Relaxed structures: Fm-3m CaO(100) on Pm-3m BaZrO3(100)

8 cells of CaO(100) on 5 of BaZrO3(100), with [010] along [012]; the film is strained by −2.1% and −2.1% in the plane and +1.3% along its normal. The learned potential PET-MAD placed the film on the substrate, for up to three pairs of terminations. DFT then relaxed up to 6 Å on each side of the interface, with the rest of the substrate held and the rest of the film rigid, and the same atoms of each slab alone.

The interface (25 Ba, 64 Ca, 139 O and 25 Zr atoms), relaxed in r2SCAN+rVV10:
253
Lattice="4.1947 8.3894 0 -8.3894 4.1947 0 0 0 51.84" pbc="T T F"
O -2.106 2.092 6.731
O -6.301 6.287 6.731
O -2.106 6.287 6.731
O 2.089 6.287 6.731
O -2.106 10.481 6.731
Ba -8.383 4.197 6.881
Ba -4.188 4.197 6.881
Ba 0.007 4.197 6.881
Ba -4.188 8.392 6.881
Ba 0.007 8.392 6.881
Zr -2.097 2.097 8.773
O -0.001 2.091 8.799
O -6.294 4.192 8.799
O -2.1 4.192 8.799
O 2.095 4.192 8.799
Zr -6.291 6.291 8.773
O -4.196 6.285 8.799
Zr -2.097 6.291 8.773
O -0.001 6.285 8.799
Zr 2.098 6.291 8.773
O -2.1 8.387 8.799
O 2.095 8.387 8.799
O -4.196 10.48 8.799
Zr -2.097 10.486 8.773
O -0.001 10.48 8.799
Ba 0 -0.001 10.946
O -2.098 2.096 10.923
Ba -4.195 4.194 10.946
Ba 0 4.194 10.946
O -6.293 6.29 10.923
O -2.098 6.29 10.923
O 2.097 6.29 10.923
Ba -4.194 8.389 10.946
Ba 0 8.389 10.946
O -2.098 10.485 10.923
O -4.195 2.097 13.013
Zr -2.097 2.097 13.013
O 0 2.097 13.013
O -6.292 4.195 13.013
O -2.097 4.195 13.013
O 2.097 4.195 13.013
Zr -6.292 6.292 13.013
O -4.195 6.292 13.013
Zr -2.097 6.292 13.013
O 0 6.292 13.013
Zr 2.097 6.292 13.013
O -2.097 8.389 13.013
O 2.097 8.389 13.013
O -4.195 10.487 13.013
Zr -2.097 10.487 13.013
Ba 0 0 15.11
O -2.097 2.097 15.11
Ba -4.195 4.195 15.11
Ba 0 4.195 15.11
O -6.292 6.292 15.11
O -2.097 6.292 15.11
O 2.097 6.292 15.11
Ba -4.195 8.389 15.11
Ba 0 8.389 15.11
O -2.097 10.487 15.11
O -4.195 2.097 17.208
Zr -2.097 2.097 17.208
O 0 2.097 17.208
O -6.292 4.195 17.208
O -2.097 4.195 17.208
O 2.097 4.195 17.208
Zr -6.292 6.292 17.208
O -4.195 6.292 17.208
Zr -2.097 6.292 17.208
O 0 6.292 17.208
Zr 2.097 6.292 17.208
O -2.097 8.389 17.208
O 2.097 8.389 17.208
O -4.195 10.487 17.208
Zr -2.097 10.487 17.208
Ba 0 0 19.305
O -2.097 2.097 19.305
Ba -4.195 4.195 19.305
Ba 0 4.195 19.305
O -6.292 6.292 19.305
O -2.097 6.292 19.305
O 2.097 6.292 19.305
Ba -4.195 8.389 19.305
Ba 0 8.389 19.305
O -2.097 10.487 19.305
O -4.194 6.291 21.283
O 2.098 8.389 21.282
O -4.202 2.102 21.412
Zr -2.099 2.076 21.401
O 0.011 2.093 21.425
O -6.296 4.186 21.413
O -2.101 4.184 21.427
Zr -6.271 6.291 21.401
Zr -2.119 6.293 21.401
O -0.01 6.296 21.427
Zr 2.098 6.314 21.401
O -6.285 8.4 21.426
O -2.091 8.398 21.41
O -4.185 10.482 21.412
Zr -2.097 10.487 21.356
Ba 0 4.194 23.432
O -2.106 1.913 23.494
Ba -8.375 4.219 23.549
Ba -4.172 4.183 23.549
O -6.11 6.282 23.493
O -2.282 6.307 23.493
O 2.111 6.478 23.493
Ba -4.221 8.406 23.547
Ba -0.014 8.365 23.546
O -2.095 10.483 23.521
O 0.067 2.202 25.368
O -1.99 4.131 25.359
O 2 4.261 25.361
O -0.064 6.19 25.355
Zr -2.099 10.487 25.453
Zr -2.01 2.066 25.561
O -4.17 2.288 25.643
O -6.478 4.215 25.64
Zr -2.13 6.202 25.561
Zr 2.004 6.326 25.561
Zr -6.26 6.385 25.56
O -1.905 8.369 25.648
O -4.211 10.301 25.641
O -4.194 6.291 25.727
O 2.099 8.39 25.729
Ca -0.005 4.192 27.166
O -1.363 2.165 27.702
O -2.032 5.554 27.698
O 1.354 6.226 27.698
O -6.36 7.033 27.702
Ca -3.381 3.197 28.067
Ca -7.4 5.015 28.059
Ca -1.001 7.571 28.065
Ca -5.022 9.382 28.067
Ca -4.198 6.29 28.153
Ca 2.093 8.39 28.154
O -5.312 4.196 28.437
O -3.091 8.385 28.439
O -0.004 9.501 28.439
O -4.205 11.474 28.438
Ca -2.106 10.486 28.548
Ca -1.067 2.148 30.547
Ca -2.051 5.256 30.547
Ca 1.056 6.24 30.549
Ca -6.349 7.326 30.545
O -3.119 3.204 30.564
O -0.006 4.195 30.626
O -7.405 5.276 30.564
O -4.2 6.291 30.59
O -0.996 7.308 30.565
O 2.091 8.39 30.591
O -5.282 9.38 30.564
Ca -5.251 4.237 30.671
Ca -3.15 8.346 30.672
Ca 0.037 9.44 30.671
O -2.104 10.486 30.738
Ca -4.243 11.534 30.671
O -1.055 2.097 33.027
Ca -3.152 3.146 33.027
O -5.249 4.195 33.027
Ca -0.006 4.195 33.027
Ca -7.347 5.243 33.027
O -2.103 5.243 33.027
Ca -4.2 6.292 33.027
O 1.043 6.292 33.027
O -6.298 7.341 33.027
Ca -1.054 7.341 33.027
O -3.152 8.389 33.027
Ca 2.092 8.389 33.027
Ca -5.249 9.438 33.027
O -0.006 9.438 33.027
Ca -2.103 10.487 33.027
O -4.201 11.535 33.027
Ca -1.055 2.097 35.455
O -3.152 3.146 35.455
Ca -5.249 4.195 35.455
O -0.006 4.195 35.455
O -7.347 5.243 35.455
Ca -2.103 5.243 35.455
O -4.2 6.292 35.455
Ca 1.043 6.292 35.455
Ca -6.298 7.341 35.455
O -1.054 7.341 35.455
Ca -3.152 8.389 35.455
O 2.092 8.389 35.455
O -5.249 9.438 35.455
Ca -0.006 9.438 35.455
O -2.103 10.487 35.455
Ca -4.201 11.535 35.455
O -1.055 2.097 37.883
Ca -3.152 3.146 37.883
O -5.249 4.195 37.883
Ca -0.006 4.195 37.883
Ca -7.347 5.243 37.883
O -2.103 5.243 37.883
Ca -4.2 6.292 37.883
O 1.043 6.292 37.883
O -6.298 7.341 37.883
Ca -1.054 7.341 37.883
O -3.152 8.389 37.883
Ca 2.092 8.389 37.883
Ca -5.249 9.438 37.883
O -0.006 9.438 37.883
Ca -2.103 10.487 37.883
O -4.201 11.535 37.883
Ca -1.055 2.097 40.311
O -3.152 3.146 40.311
Ca -5.249 4.195 40.311
O -0.006 4.195 40.311
O -7.347 5.243 40.311
Ca -2.103 5.243 40.311
O -4.2 6.292 40.311
Ca 1.043 6.292 40.311
Ca -6.298 7.341 40.311
O -1.054 7.341 40.311
Ca -3.152 8.389 40.311
O 2.092 8.389 40.311
O -5.249 9.438 40.311
Ca -0.006 9.438 40.311
O -2.103 10.487 40.311
Ca -4.201 11.535 40.311
O -1.054 2.098 42.712
Ca -3.151 3.145 42.726
O -5.249 4.195 42.712
Ca -0.005 4.193 42.726
Ca -7.346 5.242 42.726
O -2.103 5.244 42.712
Ca -4.2 6.291 42.726
O 1.043 6.292 42.712
O -6.298 7.341 42.712
Ca -1.054 7.339 42.726
O -3.152 8.39 42.712
Ca 2.093 8.388 42.726
Ca -5.248 9.437 42.726
O -0.006 9.438 42.712
Ca -2.102 10.485 42.726
O -4.2 11.536 42.712
Ca -1.053 2.095 45.124
O -3.151 3.144 45.086
Ca -5.247 4.192 45.124
O -0.005 4.192 45.086
O -7.346 5.241 45.086
Ca -2.101 5.241 45.124
O -4.2 6.29 45.086
Ca 1.045 6.289 45.124
Ca -6.296 7.338 45.124
O -1.054 7.338 45.086
Ca -3.15 8.387 45.124
O 2.092 8.387 45.086
O -5.249 9.436 45.086
Ca -0.004 9.435 45.124
O -2.103 10.484 45.086
Ca -4.199 11.533 45.124

The strained slab of Fm-3m CaO(100) alone (64 Ca and 64 O atoms), relaxed in r2SCAN+rVV10:
128
Lattice="4.1947 8.3894 0 -8.3894 4.1947 0 0 0 30.24" pbc="T T F"
O -1.054 2.097 6.699
Ca -3.152 3.146 6.674
O -5.249 4.195 6.699
Ca -0.006 4.194 6.674
Ca -7.346 5.243 6.674
O -2.103 5.243 6.699
Ca -4.2 6.292 6.674
O 1.043 6.292 6.699
O -6.298 7.341 6.699
Ca -1.054 7.341 6.674
O -3.152 8.389 6.699
Ca 2.092 8.389 6.674
Ca -5.249 9.438 6.674
O -0.006 9.438 6.699
Ca -2.103 10.487 6.674
O -4.2 11.535 6.699
Ca -1.055 2.098 9.066
O -3.152 3.146 9.055
Ca -5.249 4.195 9.066
O -0.006 4.195 9.055
O -7.347 5.244 9.055
Ca -2.103 5.244 9.066
O -4.201 6.292 9.055
Ca 1.043 6.292 9.066
Ca -6.298 7.341 9.066
O -1.055 7.341 9.055
Ca -3.152 8.39 9.066
O 2.091 8.39 9.055
O -5.249 9.438 9.055
Ca -0.006 9.438 9.066
O -2.103 10.487 9.055
Ca -4.201 11.536 9.066
O -1.055 2.098 11.478
Ca -3.152 3.147 11.478
O -5.25 4.196 11.478
Ca -0.006 4.196 11.478
Ca -7.347 5.244 11.478
O -2.103 5.244 11.478
Ca -4.201 6.293 11.478
O 1.043 6.293 11.478
O -6.298 7.342 11.478
Ca -1.055 7.342 11.478
O -3.152 8.39 11.478
Ca 2.091 8.39 11.478
Ca -5.25 9.439 11.478
O -0.006 9.439 11.478
Ca -2.103 10.488 11.478
O -4.201 11.536 11.478
Ca -1.055 2.098 13.906
O -3.152 3.147 13.906
Ca -5.25 4.196 13.906
O -0.006 4.196 13.906
O -7.347 5.244 13.906
Ca -2.103 5.244 13.906
O -4.201 6.293 13.906
Ca 1.043 6.293 13.906
Ca -6.298 7.342 13.906
O -1.055 7.342 13.906
Ca -3.152 8.39 13.906
O 2.091 8.39 13.906
O -5.25 9.439 13.906
Ca -0.006 9.439 13.906
O -2.103 10.488 13.906
Ca -4.201 11.536 13.906
O -1.055 2.098 16.334
Ca -3.152 3.147 16.334
O -5.25 4.196 16.334
Ca -0.006 4.196 16.334
Ca -7.347 5.244 16.334
O -2.103 5.244 16.334
Ca -4.201 6.293 16.334
O 1.043 6.293 16.334
O -6.298 7.342 16.334
Ca -1.055 7.342 16.334
O -3.152 8.39 16.334
Ca 2.091 8.39 16.334
Ca -5.25 9.439 16.334
O -0.006 9.439 16.334
Ca -2.103 10.488 16.334
O -4.201 11.536 16.334
Ca -1.055 2.098 18.762
O -3.152 3.147 18.762
Ca -5.25 4.196 18.762
O -0.006 4.196 18.762
O -7.347 5.244 18.762
Ca -2.103 5.244 18.762
O -4.201 6.293 18.762
Ca 1.043 6.293 18.762
Ca -6.298 7.342 18.762
O -1.055 7.342 18.762
Ca -3.152 8.39 18.762
O 2.091 8.39 18.762
O -5.25 9.439 18.762
Ca -0.006 9.439 18.762
O -2.103 10.488 18.762
Ca -4.201 11.536 18.762
O -1.055 2.099 21.163
Ca -3.151 3.146 21.177
O -5.249 4.196 21.163
Ca -0.005 4.194 21.177
Ca -7.346 5.243 21.177
O -2.103 5.245 21.163
Ca -4.2 6.292 21.177
O 1.043 6.293 21.163
O -6.298 7.342 21.163
Ca -1.054 7.34 21.177
O -3.152 8.391 21.163
Ca 2.092 8.389 21.177
Ca -5.249 9.438 21.177
O -0.006 9.439 21.163
Ca -2.103 10.486 21.177
O -4.201 11.537 21.163
O -3.152 3.145 23.538
O -0.006 4.193 23.538
O -7.346 5.242 23.538
O -4.2 6.291 23.538
O -1.054 7.339 23.538
O 2.092 8.388 23.538
O -5.249 9.437 23.538
O -2.103 10.485 23.538
Ca -1.053 2.096 23.576
Ca -5.248 4.193 23.576
Ca -2.102 5.242 23.576
Ca 1.045 6.29 23.576
Ca -6.296 7.339 23.576
Ca -3.15 8.388 23.576
Ca -0.004 9.436 23.576
Ca -4.199 11.534 23.576

The interface (25 Ba, 64 Ca, 139 O and 25 Zr atoms), relaxed in r2SCAN+rVV10:
253
Lattice="4.1947 8.3894 0 -8.3894 4.1947 0 0 0 51.84" pbc="T T F"
O 0.002 2.095 6.734
O -6.289 4.192 6.735
O -2.094 4.192 6.735
O -4.192 6.289 6.734
O 0.002 6.289 6.734
O -6.289 8.387 6.735
O -2.094 8.387 6.735
O 2.101 8.387 6.735
O -4.192 10.484 6.734
O 0.002 10.484 6.734
Zr -2.099 2.093 6.762
Zr -6.294 6.288 6.762
Zr -2.099 6.288 6.762
Zr 2.096 6.288 6.762
Zr -2.099 10.483 6.762
O -2.095 2.096 8.745
Ba -4.197 4.192 8.669
Ba -0.002 4.192 8.669
O -6.29 6.29 8.745
O -2.095 6.29 8.745
O 2.1 6.291 8.745
Ba -4.197 8.387 8.669
Ba -0.002 8.387 8.669
Ba 4.193 8.387 8.669
O -2.095 10.485 8.745
Zr -2.1 2.096 10.864
O 0.001 2.095 10.855
O -6.289 4.194 10.857
O -2.094 4.194 10.857
Zr -6.294 6.291 10.864
O -4.193 6.289 10.855
Zr -2.1 6.291 10.864
O 0.001 6.289 10.855
Zr 2.095 6.291 10.864
O -6.289 8.388 10.857
O -2.094 8.388 10.857
O 2.1 8.388 10.857
O -4.193 10.484 10.855
Zr -2.1 10.486 10.864
O 0.001 10.484 10.855
Ba 0 0 12.94
O -2.097 2.097 12.94
Ba -4.195 4.195 12.94
Ba 0 4.195 12.94
O -6.292 6.292 12.94
O -2.097 6.292 12.94
O 2.097 6.292 12.94
Ba -4.195 8.389 12.94
Ba 0 8.389 12.94
O -2.097 10.487 12.94
O -4.195 2.097 15.037
Zr -2.097 2.097 15.037
O 0 2.097 15.037
O -6.292 4.195 15.037
O -2.097 4.195 15.037
O 2.097 4.195 15.037
Zr -6.292 6.292 15.037
O -4.195 6.292 15.037
Zr -2.097 6.292 15.037
O 0 6.292 15.037
Zr 2.097 6.292 15.037
O -2.097 8.389 15.037
O 2.097 8.389 15.037
O -4.195 10.487 15.037
Zr -2.097 10.487 15.037
Ba 0 0 17.134
O -2.097 2.097 17.134
Ba -4.195 4.195 17.134
Ba 0 4.195 17.134
O -6.292 6.292 17.134
O -2.097 6.292 17.134
O 2.097 6.292 17.134
Ba -4.195 8.389 17.134
Ba 0 8.389 17.134
O -2.097 10.487 17.134
O -4.195 2.097 19.232
Zr -2.097 2.097 19.232
O 0 2.097 19.232
O -6.292 4.195 19.232
O -2.097 4.195 19.232
O 2.097 4.195 19.232
Zr -6.292 6.292 19.232
O -4.195 6.292 19.232
Zr -2.097 6.292 19.232
O 0 6.292 19.232
Zr 2.097 6.292 19.232
O -2.097 8.389 19.232
O 2.097 8.389 19.232
O -4.195 10.487 19.232
Zr -2.097 10.487 19.232
Ba 0.001 0.008 21.296
O -2.055 2.127 21.335
Ba -4.202 4.191 21.301
Ba 0.001 4.187 21.293
O -6.33 6.294 21.35
O -2.071 6.259 21.303
O 2.114 6.278 21.32
Ba -4.203 8.379 21.296
Ba 0.005 8.401 21.291
O -2.142 10.5 21.315
O -4.225 2.133 23.33
O -4.166 6.261 23.34
O 0.012 6.268 23.345
O -2.117 8.372 23.323
O -2.07 4.198 23.449
Zr -2.092 6.279 23.403
Zr 2.102 6.302 23.435
O 2.146 8.411 23.361
O -4.212 10.489 23.436
Zr -2.119 10.474 23.439
Zr -2.099 2.115 23.494
O -6.351 4.176 23.479
O 2.092 4.204 23.517
Zr -6.294 6.281 23.527
O -0.001 2.111 23.652
Ba -4.213 4.133 25.338
Ba -4.087 8.253 25.343
Ba -0.049 8.428 25.272
Ba 0.054 4.419 25.375
Ba 4.079 8.288 25.354
O -2.425 2.09 25.519
O -5.934 6.234 25.512
O -1.952 6.355 25.498
O 1.998 6.515 25.506
O -2.149 10.283 25.508
Ca -1.537 6.447 27.936
Ca -2.388 9.765 27.949
O -0.32 8.542 28.006
Ca -3.373 2.232 28.069
O 0.586 5.322 28.14
Ca 1.779 7.392 28.052
O -3.585 7.616 28.093
O -5.517 3.412 28.211
O -2.513 4.366 28.188
O -4.496 10.695 28.211
O -1.33 1.112 28.29
Ca -4.643 5.522 28.263
Ca -5.676 8.581 28.307
Ca -0.412 3.244 28.39
Ca -7.634 4.403 28.434
O -6.72 6.518 28.457
Ca -0.368 8.552 30.49
Ca -1.447 1.176 30.636
O -3.489 2.252 30.557
Ca -5.554 3.296 30.599
Ca -2.488 4.392 30.583
Ca 0.633 5.447 30.59
O -4.556 5.457 30.604
O -1.438 6.483 30.555
O 1.721 7.478 30.557
Ca -3.476 7.563 30.561
O -5.617 8.595 30.607
O -2.431 9.631 30.564
Ca -4.539 10.655 30.601
O -0.402 3.321 30.651
O -7.682 4.36 30.672
Ca -6.654 6.491 30.708
O -1.414 1.228 33.018
Ca -3.511 2.276 33.018
O -5.609 3.325 33.018
Ca -0.365 3.325 33.018
Ca -7.706 4.374 33.018
O -2.463 4.374 33.018
Ca -4.56 5.422 33.018
O 0.684 5.422 33.018
O -6.657 6.471 33.018
Ca -1.414 6.471 33.018
O -3.511 7.52 33.018
Ca 1.732 7.52 33.018
Ca -5.609 8.568 33.018
O -0.365 8.568 33.018
Ca -2.463 9.617 33.018
O -4.56 10.666 33.018
Ca -1.414 1.228 35.446
O -3.511 2.276 35.446
Ca -5.609 3.325 35.446
O -0.365 3.325 35.446
O -7.706 4.374 35.446
Ca -2.463 4.374 35.446
O -4.56 5.422 35.446
Ca 0.684 5.422 35.446
Ca -6.657 6.471 35.446
O -1.414 6.471 35.446
Ca -3.511 7.52 35.446
O 1.732 7.52 35.446
O -5.609 8.568 35.446
Ca -0.365 8.568 35.446
O -2.463 9.617 35.446
Ca -4.56 10.666 35.446
O -1.414 1.228 37.874
Ca -3.511 2.276 37.874
O -5.609 3.325 37.874
Ca -0.365 3.325 37.874
Ca -7.706 4.374 37.874
O -2.463 4.374 37.874
Ca -4.56 5.422 37.874
O 0.684 5.422 37.874
O -6.657 6.471 37.874
Ca -1.414 6.471 37.874
O -3.511 7.52 37.874
Ca 1.732 7.52 37.874
Ca -5.609 8.568 37.874
O -0.365 8.568 37.874
Ca -2.463 9.617 37.874
O -4.56 10.666 37.874
Ca -1.414 1.228 40.302
O -3.511 2.276 40.302
Ca -5.609 3.325 40.302
O -0.365 3.325 40.302
O -7.706 4.374 40.302
Ca -2.463 4.374 40.302
O -4.56 5.422 40.302
Ca 0.684 5.422 40.302
Ca -6.657 6.471 40.302
O -1.414 6.471 40.302
Ca -3.511 7.52 40.302
O 1.732 7.52 40.302
O -5.609 8.568 40.302
Ca -0.365 8.568 40.302
O -2.463 9.617 40.302
Ca -4.56 10.666 40.302
O -1.414 1.228 42.703
Ca -3.51 2.275 42.717
O -5.608 3.325 42.703
Ca -0.364 3.324 42.717
Ca -7.705 4.372 42.717
O -2.462 4.374 42.703
Ca -4.559 5.421 42.717
O 0.684 5.423 42.703
O -6.657 6.471 42.703
Ca -1.413 6.47 42.717
O -3.511 7.52 42.703
Ca 1.733 7.519 42.717
Ca -5.608 8.567 42.717
O -0.365 8.569 42.703
Ca -2.462 9.616 42.717
O -4.56 10.666 42.703
Ca -1.412 1.225 45.115
O -3.511 2.274 45.077
Ca -5.607 3.322 45.115
O -0.365 3.323 45.077
O -7.705 4.372 45.077
Ca -2.461 4.371 45.115
O -4.559 5.42 45.077
Ca 0.686 5.42 45.115
Ca -6.655 6.468 45.115
O -1.413 6.469 45.077
Ca -3.509 7.517 45.115
O 1.733 7.518 45.077
O -5.608 8.566 45.077
Ca -0.363 8.566 45.115
O -2.462 9.615 45.077
Ca -4.558 10.663 45.115
